Relaxed structures: amorphous Bi31Nb30Ti28Hf11 oxide

A learned potential made each cell by melting and quenching, and DFT then relaxed it at 0 K.

A cell of the glass, with its volume free (Bi10Hf4Nb10O66Ti9), relaxed in r2SCAN+rVV10:
99
Lattice="10.9163 0 0 0 10.9163 0 0 0 10.9163" pbc="T T T"
O 7.904 0.448 0.101
O 3.408 0.767 0.179
Nb 9.985 0.991 0.166
Nb 4.47 2.48 0.329
O 5.343 7.532 0.519
O 7.054 5.239 0.685
O 9.685 5.764 0.801
Bi 4.142 9.684 0.769
O 3.152 5.838 0.877
O 8.188 7.986 0.887
O 2.814 3.044 0.957
Nb 8.62 4.281 1.04
O 0.765 7.408 1.331
O 5.713 1.415 1.47
O 0.436 0.993 1.667
Ti 9.847 7.52 1.66
Ti 7.226 0.521 1.941
O 8.924 1.45 1.915
O 5 3.717 1.87
Bi 5.571 5.928 2.052
Ti 2.041 6.44 2.132
O 10.027 9.318 2.41
O 7.514 3.453 2.527
O 9.915 3.807 2.494
O 6.557 9.891 2.51
O 2.047 9.749 2.583
Nb 0.403 10.518 2.968
O 1.404 5.081 3.23
Ti 5.722 2.811 3.328
O 9.801 6.757 3.312
O 3.091 7.336 3.385
Bi 2.075 2.638 3.602
Nb 8.921 2.515 3.735
O 7.071 6.565 3.662
O 4.217 1.907 3.82
O 7.155 1.431 3.875
O 9.848 0.73 4.032
Hf 10.462 5.039 4.199
Ti 2.438 8.776 4.389
Bi 5.962 8.865 4.373
O 5.685 4.235 4.503
O 1.385 0.793 4.63
O 0.65 9.275 4.647
O 3.802 9.874 4.58
O 10.782 3.001 4.652
O 8.574 4.365 4.713
O 7.924 9.675 5.058
Ti 6.958 5.593 5.172
Bi 9.728 8.23 5.252
O 2.595 3.24 5.644
Bi 3.718 5.418 5.563
Ti 10.753 1.18 5.711
O 5.828 10.605 5.684
O 10.774 6.157 5.8
O 5.513 6.553 5.829
O 8.755 1.975 5.91
Bi 3.978 0.781 5.968
Nb 7.615 0.365 6.069
O 2.433 8.057 6.17
O 7.981 6.918 6.273
O 9.771 10.68 6.568
O 5.984 1.925 6.692
O 2.062 5.381 7.035
O 0.557 2.15 7.087
O 7.043 4.509 7.311
O 4.278 4.269 7.405
O 10.065 8.034 7.535
Nb 2.045 3.458 7.555
O 3.446 10.371 7.715
Hf 0.355 6.222 7.778
O 7.446 10.805 7.866
Nb 5.9 3.284 7.999
Nb 2.777 8.554 8.014
Nb 8.19 7.015 8.143
O 3.007 1.951 8.186
Bi 9.307 3.022 8.211
O 4.276 7.611 8.22
O 0.981 10.101 8.415
O 0.404 4.229 8.488
Hf 9.943 9.953 8.546
O 9.397 5.743 8.664
O 1.558 7.304 8.894
O 9.576 1.005 9.045
O 7.345 2.414 9.038
O 8.318 8.678 9.18
Hf 2.35 0.395 9.327
O 6.709 6.764 9.259
O 2.625 4.2 9.423
Ti 6.775 0.545 9.517
O 5.212 1.373 9.569
Bi 4.107 5.818 9.691
O 5.184 3.805 9.986
O 2.909 9.389 10.02
O 0.853 1.734 10.141
O 5.983 9.82 10.334
O 9.408 3.104 10.641
Ti 6.907 8.17 10.572
O 10.295 10.168 10.648
Bi 1.087 3.807 10.82

A cell of the glass, with its volume free (Bi10Hf3Nb10O66Ti10), relaxed in r2SCAN+rVV10:
99
Lattice="11.3328 0 0 0 11.3328 0 0 0 11.3328" pbc="T T T"
Nb 9.881 6.296 0.263
O 0.201 10.491 0.298
O 4.18 8.407 0.438
O 8.033 6.263 0.492
O 6.902 9.622 0.749
Bi 1.048 8.533 0.761
O 10.078 1.905 0.865
O 3.414 2.385 0.882
O 3.244 5.199 0.918
O 10.244 7.992 0.932
Nb 5.075 10.319 1.361
O 10.629 5.09 1.622
Ti 9.476 3.42 1.756
O 3.265 10.664 1.813
O 5.476 0.67 1.927
Bi 3.993 6.921 2.102
O 7.815 3.509 2.28
O 5.958 6.24 2.281
Bi 7.491 7.863 2.305
Bi 10.322 11.068 2.434
Hf 3.524 1.25 2.548
O 1.496 1.599 2.633
O 5.46 9.053 2.916
O 0.356 9.431 2.903
O 10.472 3.388 3.38
O 9.386 6.348 3.414
Ti 10.961 5.306 3.506
O 8.761 9.912 3.481
O 0.991 6.725 3.588
O 4.339 2.635 3.772
Bi 6.019 4.255 3.804
O 1.401 4.272 3.949
O 3.023 8.87 3.872
Nb 0.788 2.347 4.181
O 10.963 0.702 4.279
O 3.98 5.667 4.299
Nb 1.297 8.592 4.335
O 4.057 0.127 4.44
O 7.455 7.766 4.55
Ti 4.696 9.775 4.557
Nb 2.324 5.582 5.044
O 7.333 5.267 5.23
Ti 8.789 6.446 5.158
O 6.419 10.307 5.244
O 2.213 1.882 5.266
O 10.589 5.255 5.345
Nb 8.244 9.493 5.265
Hf 4.283 1.901 5.7
O 0.877 9.776 5.703
O 1.945 7.312 5.81
O 9.539 8.065 5.837
O 5.72 3.358 5.933
O 11.148 2.721 6.01
O 4.459 9.088 6.249
O 9.241 10.783 6.199
Bi 11.13 0.243 6.498
O 2.44 4.668 6.612
O 5.312 0.602 6.883
O 8.548 3.109 6.92
Nb 10.121 3.995 6.935
O 8.962 5.625 7.056
O 7.372 9.072 7.142
Hf 6.991 4.556 7.241
Nb 5.797 10.141 7.331
O 3.539 2.424 7.58
Bi 2.024 8.632 7.678
O 4.925 5.19 7.816
O 7.012 6.564 8.109
Ti 3.465 4.146 8.187
O 0.614 7.043 8.185
Bi 8.952 7.703 8.197
O 0.38 10.245 8.375
O 4.004 10.315 8.458
O 10.875 4.019 8.716
Ti 5.37 6.724 8.944
O 3.611 7.538 8.94
O 6.672 11.051 8.897
O 7.131 3.909 9.108
Bi 4.481 1.028 9.216
O 5.807 8.62 9.312
O 2.15 4.786 9.359
Ti 0.479 5.751 9.353
O 10.835 1.214 9.609
O 9.885 6.225 9.711
O 2.336 0.837 9.849
O 4.164 3.483 9.909
O 8.543 9.023 9.935
Nb 0.799 11.178 9.942
Ti 3.914 9.071 10.064
O 2.051 9.355 10.164
Ti 7.001 9.756 10.208
O 5.536 6.041 10.527
Ti 10.61 2.784 10.568
O 4.886 10.647 10.794
O 0.689 6.456 11.016
O 0.865 3.357 11.142
Bi 6.838 4.421 11.102
Nb 2.781 3.795 11.199
O 9.292 4.026 11.161

A cell of the glass, with its volume free (Bi10Hf4Nb10O66Ti9), relaxed in r2SCAN+rVV10:
99
Lattice="11.1071 0 0 0 11.1071 0 0 0 11.1071" pbc="T T T"
Nb 5.772 8.504 0.028
Hf 7.42 2.951 0.333
O 3.982 6.23 0.261
O 6.661 7.048 0.616
O 1.801 8.026 0.63
O 9.269 -0.001 0.716
Hf 2.774 1.717 0.765
O 9.406 2.595 0.927
O 6.607 9.906 0.931
O 3.201 3.83 1.095
O 10.548 6.601 1.318
O 4.184 8.73 1.333
O 2.311 10.788 1.432
O 4.7 1.538 1.471
Bi 10.555 9.421 1.527
Nb 8.492 6.401 1.559
Ti 3.094 7.072 1.636
O 7.19 4.643 1.671
O 8.716 8.273 1.809
O 1.78 5.763 2.148
O 7.31 1.83 2.169
Ti 9.282 1.159 2.408
O 0.009 1.039 2.533
Ti 5.65 1.708 2.908
O 2.242 2.327 2.91
O 4.33 5.901 2.854
Nb 2.696 4.189 2.978
O 9.392 5.571 3.101
Ti 0.014 6.089 3.081
O 9.106 10.55 3.2
O 4.856 3.45 3.309
Nb 6.162 4.952 3.303
O 7.115 6.696 3.277
O 0.047 7.984 3.306
Bi 7.323 9.328 3.308
O 2.77 7.775 3.468
O 5.52 11.071 3.549
O 0.652 4.174 3.564
Bi 3.258 9.995 3.647
Ti 0.242 2.342 3.809
O 9.518 2.34 3.851
O 7.319 4.095 4.453
O 2.939 4.949 4.704
Nb 3.904 6.874 4.771
O 8.517 8.184 4.976
O 5.603 5.947 5.095
O 4.569 8.699 5.103
O 1.614 9.957 5.124
O 7.237 10.398 5.248
O 3.767 0.426 5.31
O 6.278 1.882 5.268
O 11.098 6.432 5.29
Bi 10.812 8.663 5.269
Ti 7.417 6.762 5.421
Ti 5.659 0.23 5.475
O 0.659 1.722 5.533
Ti 7.852 2.886 5.865
O 9.84 3.487 6.2
O 8.579 5.793 6.304
Hf 2.069 0.39 6.447
O 8.731 1.258 6.539
O 3.203 6.774 6.48
Nb 10.545 5.179 6.64
Bi 3.195 4.304 6.938
O 6.625 7.683 6.855
Ti 10.382 1.679 6.993
Bi 7.754 9.519 7.123
O 1.133 4.623 7.156
O 7.225 3.569 7.318
O 5.763 10.502 7.288
O 0.233 0.023 7.448
O 2.827 2.062 7.434
Bi 4.389 8.704 7.573
O 10.663 8.4 7.792
O 3.131 10.483 7.824
O 9.961 5.573 8.4
O 10.61 2.367 8.648
Bi 4.354 1.162 8.751
Bi 7.803 5.181 8.817
O 3.655 5.18 8.896
Nb 10.756 9.796 8.928
O 9.109 10.785 8.939
O 6.823 9.112 9.604
O 8.611 3.57 9.929
O 4.155 8.779 9.914
O 1.318 9.884 9.863
O 3.489 2.709 10.116
Bi 10.959 6.57 10.283
O 6.907 1.294 10.435
O 5.976 4.122 10.417
O 3.518 0.263 10.488
Nb 10.616 2.873 10.493
Nb 4.15 4.508 10.525
O 10.074 8.806 10.482
Hf 7.839 10.71 10.542
O 0.344 4.453 10.688
O 8.853 6.093 10.77
O 0.883 1.781 11.079
Nb 2.756 9.635 11.079

A cell of the glass, with its volume free (Bi11Hf4Nb9O65Ti9), relaxed in r2SCAN+rVV10:
98
Lattice="10.919 0 0 0 10.919 0 0 0 10.919" pbc="T T T"
O 8.057 0.014 0.179
O 0.472 3.409 0.19
O 2.648 5.151 0.531
Bi 3.379 8.886 0.485
O 5.175 6.743 0.726
O 4.266 2.071 0.783
O 5.496 10.227 0.832
O 1.098 8.957 1.01
O 9.722 7.961 1.137
Nb 8.412 9.449 1.318
O 8.968 2.941 1.443
Ti 1.104 10.859 1.381
Bi 9.716 4.956 1.638
O 7.506 5.702 1.571
Nb 3.881 5.957 1.8
O 10.087 10.434 1.774
O 2.969 10.693 1.773
O 3.037 7.608 2.244
Bi 4.904 0.574 2.432
Bi 1.892 3.23 2.393
O 7.23 8.237 2.371
O 0.756 1.381 2.472
O 4.608 4.379 2.524
Ti 10.797 8.716 2.744
O 7.667 10.774 2.685
O 0.219 6.949 3.201
O 10.882 3.717 3.304
Bi 9.727 1.737 3.384
O 2.445 5.274 3.382
Hf 6.896 6.384 3.361
O 0.958 9.891 3.595
O 4.905 6.584 3.68
O 9.303 8.881 3.797
O 5.413 9.785 3.886
Nb 7.274 9.595 4.127
O 3.062 2.885 4.331
O 8.571 5.632 4.357
Hf 4.208 4.692 4.588
O 6.291 4.651 4.621
Nb 1.44 6.454 4.567
O 7.157 7.775 4.922
O 5.404 1.544 5.222
O 2.97 0.115 5.33
O 0.076 1.126 5.267
Bi 4.251 8.212 5.279
O 1.594 8.219 5.423
O 8.592 2.742 5.531
O 7.888 10.634 5.514
O 3.149 6.169 5.626
Hf 1.075 10.309 5.591
O 0.366 5.611 5.709
Bi 9.268 7.237 5.682
Nb 3.66 1.817 5.863
Nb 7.743 4.317 5.867
O 4.204 3.836 6.459
Bi 0.055 2.813 6.673
O 5.455 6.753 6.728
O 10.371 9.616 6.817
Bi 6.694 0.835 6.923
O 5.532 9.756 6.853
O 8.911 5.425 7.043
O 2.039 2.085 7.081
O 6.658 4.003 7.296
O 3.571 8.374 7.53
O 4.401 1.12 7.626
O 7.886 8.003 7.563
O 1.946 10.438 7.677
Bi 1.849 7.044 7.804
Ti 6.077 8 7.915
Hf 4.948 5.03 7.991
Ti 3.923 10.15 8.068
Nb 9.318 9.229 8.295
O 10.797 1.439 8.371
O 0.572 4.753 8.413
O 7.849 10.407 8.547
O 10.219 7.396 8.644
O 3.084 5.491 8.735
Ti 1.624 0.984 8.802
Ti 9.618 5.336 8.874
O 9.228 3.624 9.162
O 5.983 6.551 9.17
O 5.254 9.252 9.254
O 2.469 2.722 9.515
O 5.022 3.721 9.491
O 6.062 1.131 9.642
O 3.357 0.172 9.653
O 1.796 7.927 9.8
Nb 4.39 2.033 9.917
O 10.172 9.533 9.914
Nb 1.62 4.446 9.979
O 8.387 5.938 10.092
Ti 6.527 10.383 10.197
Bi 9.694 1.949 10.494
Ti 0.082 7.859 10.48
O 0.975 0.673 10.644
O 0.083 5.912 10.583
O 7.463 8.506 10.647
Ti 6.974 6.718 10.856

A cell of the glass, with its volume free (Bi10Hf3Nb10O64Ti9), relaxed in r2SCAN+rVV10:
96
Lattice="10.9271 0 0 0 10.9271 0 0 0 10.9271" pbc="T T T"
O 2.466 0.936 0.228
O 0.083 5.112 0.268
Nb 8.723 5.343 0.449
O 4.381 7.531 0.429
Ti 4.184 1.477 0.624
O 8.179 0.883 0.738
O 10.81 10.38 0.651
O 7.276 3.785 0.863
Ti 10.539 8.45 0.894
O 10.636 2.303 1.146
Bi 5.3 4.654 1.18
O 4.278 10.325 1.156
Ti 8.685 2.6 1.358
O 7.152 6.172 1.369
O 9.412 6.96 1.435
Hf 1.131 0.925 1.679
O 6.587 8.954 1.667
Nb 4.697 8.731 1.878
Nb 0.615 4.234 2.144
O 9.476 4.327 2.078
O 1.87 5.649 2.107
O 4.863 2.227 2.204
O 1.908 2.828 2.178
Nb 7.763 7.666 2.538
O 0.434 8.422 2.544
O 9.03 9.224 2.538
O 3.075 8.268 3.043
O 8.267 2.208 3.08
O 5.574 7.102 3.101
O 2.667 0.513 3.215
Bi 7.43 0.143 3.346
O 0.112 0.333 3.293
O 5.036 4.509 3.753
Bi 1.525 6.894 3.83
O 4.892 9.802 3.783
Bi 3.553 2.703 3.87
O 0.417 4.44 3.946
Nb 10.407 9.682 3.932
O 8.543 6.635 3.952
Ti 3.03 9.908 4.092
Bi 7.997 4.283 4.267
O 7.2 8.715 4.379
Nb 5.083 6.161 4.629
O 1.268 9.255 4.787
O 9.051 10.747 4.773
O 6.494 0.553 5.243
O 3.216 5.951 5.212
O 9.964 8.342 5.479
O 6.565 3.218 5.562
O 6.706 5.997 5.551
Ti 8.162 7.515 5.671
O 1.433 2.069 5.762
Hf 5.745 9.63 5.771
O 4.107 1.796 5.894
O 9.377 4.3 5.873
O 4.691 7.847 5.885
O 3.473 10.227 5.88
Bi 0.699 4.043 6.335
Nb 2.52 0.829 6.706
Nb 6.036 1.92 6.711
Ti 0.403 8.779 6.804
O 7.317 8.763 6.847
Ti 3.383 7.099 7.012
O 1.533 7.338 6.964
O 0.98 10.544 7.004
Bi 9.391 0.685 7.313
O 8.624 6.7 7.269
O 5.591 10.862 7.446
O 7.7 1.933 7.634
O 10.376 2.755 7.657
O 4.265 5.73 7.835
Bi 8.687 4.545 7.972
O 5.16 3.018 8.084
O 2.348 3.478 8.101
O 10.159 8.762 8.122
O 3.076 0.81 8.44
O 10.849 5.141 8.499
O 3.666 8.121 8.496
Hf 8.224 8.175 8.717
O 8.137 10.351 8.903
Nb 3.877 4.057 8.959
Bi 4.601 10.359 9.249
O 6.269 7.939 9.332
O 10.241 0.904 9.393
Ti 4.786 7.001 9.609
Bi 0.269 2.925 9.696
O 2.582 5.625 9.802
Ti 0.893 6.088 9.838
O 8.578 6.306 9.798
O 5.384 5.272 10.005
O 9.159 3.609 10.296
O 5.417 1.073 10.36
Nb 9.142 10.74 10.483
O 0.678 7.757 10.565
O 3.903 3.269 10.733
O 8.97 8.83 10.665

A cell of the glass, with its volume free (Bi10Hf4Nb10O66Ti9), relaxed in r2SCAN+rVV10:
99
Lattice="10.9371 0 0 0 10.9371 0 0 0 10.9371" pbc="T T T"
O 6.432 9.851 0.16
O 5.52 4.306 0.322
O 1.068 0.034 0.424
O 6.126 7.082 0.369
Nb 8.144 2.028 0.548
O 8.614 8.708 0.751
Nb 4.685 2.525 0.938
O 10.357 4.27 1.01
Ti 6.807 5.506 1.004
O 2.867 1.547 1.18
Bi 1.561 4.887 1.268
O 1.803 7.06 1.301
O 8.381 0.495 1.517
O 3.97 8.606 1.534
O 8.038 3.355 1.845
O 5.634 1.353 1.954
O 8.413 6.025 2.016
Bi 9.864 7.563 2.073
Ti 1.285 0.939 2.274
O 4.024 3.597 2.273
O 10.915 2.144 2.39
Bi 6.716 10.422 2.431
O 6.104 5.533 2.804
Ti 2.832 7.551 2.877
Hf 9.751 3.81 3.001
O 0.208 5.449 3.022
O 1.002 10.161 2.97
O 2.91 5.815 3.314
O 7.731 8.158 3.484
O 2.208 1.466 3.811
Nb 7.355 6.378 4.039
O 4.369 8.068 3.963
Bi 4.556 4.464 4.21
O 1.52 7.702 4.176
O 8.076 10.734 4.282
O 8.688 5.092 4.372
O 8.761 2.487 4.458
O 5.561 2.574 4.594
O 5.213 10.811 4.562
O 10.127 8.733 4.65
Ti 0.84 9.463 4.65
O 0.114 3.647 4.757
Hf 1.317 5.439 4.831
O 2.556 3.79 4.975
O 10.876 0.784 5.087
Ti 1.409 2.29 5.165
Ti 8.282 9.101 5.216
O 2.755 9.737 5.332
O 6.078 6.251 5.373
Nb 4.621 9.173 5.408
Nb 9.068 1.027 5.499
Nb 5.331 1.339 5.895
O 8.331 7.291 5.937
O 6.51 8.97 5.995
O 10.857 5.808 6.339
Bi 9.145 4.305 6.471
O 6.989 1.146 6.553
O 2.371 5.973 6.567
O 0.764 9.678 6.624
O 9 10.023 6.65
O 2.196 1.346 6.69
O 4.467 7.89 6.92
O 4.352 10.693 7.047
Ti 2.378 10.53 7.08
O 9.415 1.923 7.202
O 4.468 2.56 7.25
O 1.222 3.5 7.285
Hf 6.644 7.236 7.277
Bi 10.177 8.114 7.316
O 7.398 5.203 7.375
Nb 0.968 5.165 8.065
Hf 3.506 6.673 8.127
Ti 2.908 2.859 8.206
O 9.98 5.034 8.502
O 5.392 6.087 8.571
O 1.383 7.142 8.565
O 8.255 7.596 8.603
O 3.032 4.654 8.651
Bi 10.19 0.774 8.843
O 6.203 8.852 8.94
O 2.042 10.213 8.884
Bi 5.861 0.14 9.044
Bi 6.333 4.203 8.975
O 1.576 1.867 9.229
O 10.119 9.195 9.364
O 8.168 10.871 9.415
O 3.542 7.796 9.838
O 3.914 2.202 9.913
Nb 8.13 9.011 9.933
O 0.895 4.874 10.014
O 9.481 2.308 10.204
Nb 2.513 0.656 10.346
Bi 1.13 8.392 10.333
O 7.927 4.948 10.408
Ti 9.883 5.148 10.407
O 4.123 10.462 10.371
O 6.505 1.992 10.565
O 10.326 6.837 10.916
Nb 4.912 8.547 10.92
